Relaxed crystal structures

Cr3Mn3In2 (P4/mmm), relaxed in r2SCAN:
{"group": "P4/mmm", "cell": {"a": 3.008, "c": 14.19}, "sites": [["Cr", "1a", 0, 0, 0], ["Cr", "2h", 0.5, 0.5, 0.1058], ["Mn", "1b", 0, 0, 0.5], ["Mn", "2g", 0, 0, 0.2158], ["In", "2h", 0.5, 0.5, 0.3574]]}

Cr3Mn3In2 (Amm2), relaxed in r2SCAN:
{"group": "Amm2", "cell": {"a": 4.601, "b": 5.929, "c": 9.85}, "sites": [["Cr", "2a", 0, 0, 0], ["Cr", "4d", 0, 0.2419, 0.2435], ["Mn", "2b", 0.5, 0, 0.3039], ["Mn", "4e", 0.5, 0.2392, 0.0594], ["In", "2a", 0, 0, 0.4951], ["In", "2b", 0.5, 0, 0.8111]]}

Mn2In (I4/mmm), relaxed in r2SCAN:
{"group": "I4/mmm", "cell": {"a": 2.993, "c": 11.656}, "sites": [["In", "2a", 0, 0, 0], ["Mn", "4e", 0, 0, 0.3213]]}

Cr3Mn3In2 (P-4m2), relaxed in r2SCAN:
{"group": "P-4m2", "cell": {"a": 4.551, "c": 6.431}, "sites": [["Cr", "1a", 0, 0, 0], ["Mn", "1b", 0.5, 0.5, 0], ["Mn", "1c", 0.5, 0.5, 0.5], ["Mn", "1d", 0, 0, 0.5], ["In", "2g", 0, 0.5, 0.2495], ["Cr", "2g", 0, 0.5, 0.7485]]}

Cr3In (Immm), relaxed in r2SCAN:
{"group": "Immm", "cell": {"a": 3.153, "b": 4.525, "c": 8.964}, "sites": [["Cr", "2a", 0, 0, 0], ["Cr", "4j", 0.5, 0, 0.2375], ["In", "2c", 0.5, 0.5, 0]]}

Cr3Mn3In2 (P4/mmm), relaxed in r2SCAN:
{"group": "P4/mmm", "cell": {"a": 2.987, "c": 71.523}, "sites": [["Cr", "1a", 0, 0, 0], ["Cr", "2h", 0.5, 0.5, 0.0207], ["Cr", "2g", 0, 0, 0.0414], ["Cr", "2h", 0.5, 0.5, 0.0621], ["Cr", "2g", 0, 0, 0.0829], ["Cr", "2h", 0.5, 0.5, 0.1036], ["Cr", "2g", 0, 0, 0.1245], ["Cr", "2h", 0.5, 0.5, 0.1452], ["Mn", "2g", 0, 0, 0.1676], ["In", "2h", 0.5, 0.5, 0.1963], ["Mn", "2g", 0, 0, 0.2248], ["In", "2h", 0.5, 0.5, 0.2531], ["Mn", "2g", 0, 0, 0.2819], ["Mn", "2h", 0.5, 0.5, 0.3053], ["In", "2g", 0, 0, 0.3341], ["Mn", "2h", 0.5, 0.5, 0.3623], ["In", "2g", 0, 0, 0.3906], ["Mn", "2h", 0.5, 0.5, 0.4194], ["Mn", "2g", 0, 0, 0.4429], ["In", "2h", 0.5, 0.5, 0.4718], ["Mn", "1b", 0, 0, 0.5]]}

Cr3Mn3In2 (P4/mmm), relaxed in r2SCAN:
{"group": "P4/mmm", "cell": {"a": 3.116, "c": 13.479}, "sites": [["Cr", "1a", 0, 0, 0], ["Cr", "2h", 0.5, 0.5, 0.1075], ["In", "2g", 0, 0, 0.2491], ["Mn", "2h", 0.5, 0.5, 0.3893], ["Mn", "1b", 0, 0, 0.5]]}

Cr3Mn3In2 (P4mm), relaxed in r2SCAN:
{"group": "P4mm", "cell": {"a": 3.041, "c": 14.349}, "sites": [["Cr", "1a", 0, 0, 0], ["Cr", "1b", 0.5, 0.5, 0.1052], ["Mn", "1a", 0, 0, 0.2091], ["Mn", "1b", 0.5, 0.5, 0.3196], ["In", "1a", 0, 0, 0.4585], ["In", "1b", 0.5, 0.5, 0.6508], ["Mn", "1a", 0, 0, 0.789], ["Cr", "1b", 0.5, 0.5, 0.8959]]}
